Relaxed structures: LaNi4Ge2

In LaNi4Ge2, one La atom in 4 was replaced by Pr, Sm or Gd. All runs used one cell of 28 atoms, in which the atoms and the lattice relaxed.

LaNi4Ge2 (I4/mcm), relaxed in PBEsol:
{"group": "I4/mcm", "cell": {"a": 7.358, "c": 7.434}, "sites": [["Ge", "8h", 0.157, 0.343, 0.5], ["La", "4a", 0, 0, 0.25], ["Ni", "16l", 0.1398, 0.3602, 0.1605]]}

Gd substituting for La in LaNi4Ge2 (I4/mcm), 1 in 4, spin-polarized, relaxed in PBEsol:
{"group": "P422", "cell": {"a": 7.331, "c": 7.427}, "sites": [["Gd", "1b", 0, 0, 0.5], ["Ge", "8p", 0.1558, 0.3417, 0.2516], ["La", "1a", 0, 0, 0], ["La", "1c", 0.5, 0.5, 0], ["La", "1d", 0.5, 0.5, 0.5], ["Ni", "8p", 0.1391, 0.3574, 0.5888], ["Ni", "8p", 0.1401, 0.3605, 0.9105]]}

Gd substituting for La in LaNi4Ge2 (I4/mcm), 1 in 4, spin-polarized, relaxed in r2SCAN:
{"group": "P422", "cell": {"a": 7.386, "c": 7.439}, "sites": [["Gd", "1b", 0, 0, 0.5], ["Ge", "8p", 0.1565, 0.3415, 0.2519], ["La", "1a", 0, 0, 0], ["La", "1c", 0.5, 0.5, 0], ["La", "1d", 0.5, 0.5, 0.5], ["Ni", "8p", 0.1382, 0.3578, 0.5892], ["Ni", "8p", 0.1392, 0.3612, 0.9103]]}
